Relaxed surfaces of AlPd2Sr2 (Immm)

Miller indices refer to the conventional cell with roughly a = 4.2 Å, b = 5.8 Å, c = 9.8 Å. A slab's termination, or an adsorbate's site, needn't be the most stable one. Unless it was free, the lattice is the bulk crystal's, which may come from another functional.

A (001) slab (3 Al, 6 Pd and 6 Sr atoms), relaxed in r2SCAN:
15
Lattice="4.2447 0 0 0 5.9665 0 0 0 28.895" pbc="T T F"
Sr 2.122 0 7.84
Pd 0 1.565 9.587
Al 2.122 2.983 9.556
Pd 0 4.402 9.587
Sr 2.122 0 11.486
Sr 0 2.983 12.571
Al 0 0 14.448
Pd 2.122 1.421 14.448
Pd 2.122 4.546 14.448
Sr 0 2.983 16.324
Sr 2.122 0 17.409
Pd 0 1.565 19.308
Al 2.122 2.983 19.339
Pd 0 4.402 19.308
Sr 2.122 0 21.055

A (011) slab (3 Al, 6 Pd and 6 Sr atoms), relaxed in r2SCAN:
15
Lattice="4.2447 0 0 2.1224 5.7136 0 0 0 28.7083" pbc="T T F"
Sr 2.122 5.449 7.576
Pd 2.122 2.161 8.248
Al 4.245 2.991 9.263
Pd 2.122 3.832 10.493
Sr 2.122 0.478 10.792
Sr 4.245 3.042 12.794
Pd 2.122 5.48 13.151
Al 2.122 0.517 14.354
Pd 4.245 1.268 15.557
Sr 2.122 3.706 15.915
Sr 2.122 0.556 17.916
Pd 4.245 2.916 18.216
Al 2.122 3.757 19.445
Pd 4.245 4.587 20.46
Sr 4.245 1.299 21.133

A (013) slab (5 Al, 10 Pd and 10 Sr atoms), relaxed in r2SCAN:
25
Lattice="4.2447 0 0 2.1224 10.1904 0 0 0 28.1671" pbc="T T F"
Pd 2.122 3.988 8.074
Sr 4.245 8.448 8.082
Sr 4.245 1.751 8.447
Al 4.245 5.185 8.578
Pd 2.122 6.516 9.193
Pd 2.122 9.242 10.375
Al 2.122 0.244 11.117
Sr 2.122 3.733 11.075
Sr 4.245 6.971 11.515
Pd 4.245 1.467 11.855
Pd 4.245 4.258 13.456
Sr 2.122 9.084 13.838
Al 2.122 5.53 14.084
Sr 2.122 1.976 14.329
Pd 4.245 6.802 14.711
Pd 4.245 9.593 16.312
Sr 4.245 4.089 16.652
Al 4.245 0.626 17.05
Sr 2.122 7.327 17.092
Pd 2.122 1.818 17.792
Pd 2.122 4.544 18.974
Al 4.245 5.875 19.589
Sr 4.245 9.31 19.72
Sr 4.245 2.612 20.086
Pd 2.122 7.072 20.093
